Relaxed crystal structures

Ni3Se2 (Ia-3d), relaxed in r2SCAN:
{"group": "Ia-3d", "cell": {"a": 8.473}, "sites": [["Ni", "24c", 0.125, 0, 0.25], ["Se", "16a", 0, 0, 0]]}

TiV2Ni7 (C2/m), relaxed in r2SCAN:
{"group": "C2/m", "cell": {"a": 8.098, "b": 3.365, "c": 8.326, "beta": 91.65}, "sites": [["Ti", "2a", 0, 0, 0], ["Ni", "4i", 0.298, 0, 0.111], ["Ni", "4i", 0.593, 0, 0.2131], ["V", "4i", 0.891, 0, 0.3114], ["Ni", "4i", 0.1987, 0, 0.4054], ["Ni", "2d", 0.5, 0, 0.5]]}

V2Ni7Si (C2/m), relaxed in PBE:
{"group": "C2/m", "cell": {"a": 8.054, "b": 3.444, "c": 8.103, "beta": 90.42}, "sites": [["Si", "2a", 0, 0, 0], ["Ni", "4i", 0.3082, 0, 0.0995], ["Ni", "4i", 0.5994, 0, 0.2034], ["V", "4i", 0.8991, 0, 0.3045], ["Ni", "4i", 0.201, 0, 0.4013], ["Ni", "2d", 0.5, 0, 0.5]]}

V2Ni7Ge (C2/m), relaxed in r2SCAN:
{"group": "C2/m", "cell": {"a": 7.99, "b": 3.441, "c": 8.083, "beta": 90.7}, "sites": [["Ge", "2a", 0, 0, 0], ["Ni", "4i", 0.3052, 0, 0.1041], ["Ni", "4i", 0.6, 0, 0.2094], ["V", "4i", 0.8984, 0, 0.3072], ["Ni", "4i", 0.2009, 0, 0.4031], ["Ni", "2d", 0.5, 0, 0.5]]}

Mo2Ni7Zn (C2/m), relaxed in PBE:
{"group": "C2/m", "cell": {"a": 8.257, "b": 3.523, "c": 8.281, "beta": 91.61}, "sites": [["Zn", "2a", 0, 0, 0], ["Ni", "4i", 0.3035, 0, 0.105], ["Ni", "4i", 0.5991, 0, 0.2083], ["Mo", "4i", 0.8963, 0, 0.3028], ["Ni", "4i", 0.1984, 0, 0.4034], ["Ni", "2d", 0.5, 0, 0.5]]}

TiV2Ni4Pt3 (Cm), relaxed in r2SCAN:
{"group": "Cm", "cell": {"a": 8.414, "b": 3.619, "c": 8.446, "beta": 90.81}, "sites": [["V", "2a", 0, 0, 0], ["Ni", "2a", 0.3099, 0, 0.1065], ["Pt", "2a", 0.6021, 0, 0.2055], ["V", "2a", 0.9013, 0, 0.3019], ["Ni", "2a", 0.2083, 0, 0.397], ["Ni", "2a", 0.5052, 0, 0.4883], ["Pt", "2a", 0.8094, 0, 0.5886], ["Ti", "2a", 0.1069, 0, 0.6903], ["Ni", "2a", 0.4107, 0, 0.7952], ["Pt", "2a", 0.7066, 0, 0.9022]]}

TiV2Ni4Pt3 (Cm), relaxed in r2SCAN:
{"group": "Cm", "cell": {"a": 8.434, "b": 3.54, "c": 8.627, "beta": 91.14}, "sites": [["Ti", "2a", 0, 0, 0], ["Ni", "2a", 0.305, 0, 0.1182], ["Pt", "2a", 0.5971, 0, 0.2115], ["V", "2a", 0.8948, 0, 0.3114], ["Ni", "2a", 0.2048, 0, 0.4066], ["Ni", "2a", 0.5093, 0, 0.4937], ["Pt", "2a", 0.8088, 0, 0.5921], ["V", "2a", 0.1074, 0, 0.6865], ["Ni", "2a", 0.4162, 0, 0.7822], ["Pt", "2a", 0.7051, 0, 0.8965]]}

V2Ni4Pt3Sn (C2/m), relaxed in PBE:
{"group": "C2/m", "cell": {"a": 8.581, "b": 3.641, "c": 8.79, "beta": 90.57}, "sites": [["Sn", "2a", 0, 0, 0], ["Ni", "4i", 0.3063, 0, 0.1152], ["Pt", "4i", 0.6053, 0, 0.2154], ["V", "4i", 0.8917, 0, 0.3099], ["Ni", "4i", 0.2066, 0, 0.4085], ["Pt", "2d", 0.5, 0, 0.5]]}

TiNb2Ni4Pt3 (Cm), relaxed in PBE:
{"group": "Cm", "cell": {"a": 8.66, "b": 3.678, "c": 8.893, "beta": 90.68}, "sites": [["Ti", "2a", 0, 0, 0], ["Ni", "2a", 0.3033, 0, 0.1096], ["Pt", "2a", 0.5964, 0, 0.2015], ["Nb", "2a", 0.8886, 0, 0.3096], ["Ni", "2a", 0.2059, 0, 0.4123], ["Pt", "2a", 0.5042, 0, 0.5031], ["Ni", "2a", 0.8066, 0, 0.6002], ["Nb", "2a", 0.1168, 0, 0.6942], ["Ni", "2a", 0.412, 0, 0.7893], ["Pt", "2a", 0.7093, 0, 0.8986]]}

TiNb2Ni4Pt3 (Cm), relaxed in r2SCAN:
{"group": "Cm", "cell": {"a": 8.69, "b": 3.584, "c": 8.907, "beta": 92.26}, "sites": [["Ti", "2a", 0, 0, 0], ["Ni", "2a", 0.3043, 0, 0.1137], ["Pt", "2a", 0.5967, 0, 0.2065], ["Nb", "2a", 0.8947, 0, 0.3104], ["Ni", "2a", 0.2012, 0, 0.4082], ["Ni", "2a", 0.512, 0, 0.4918], ["Pt", "2a", 0.8113, 0, 0.5932], ["Nb", "2a", 0.1081, 0, 0.6897], ["Ni", "2a", 0.4149, 0, 0.7882], ["Pt", "2a", 0.7064, 0, 0.9022]]}
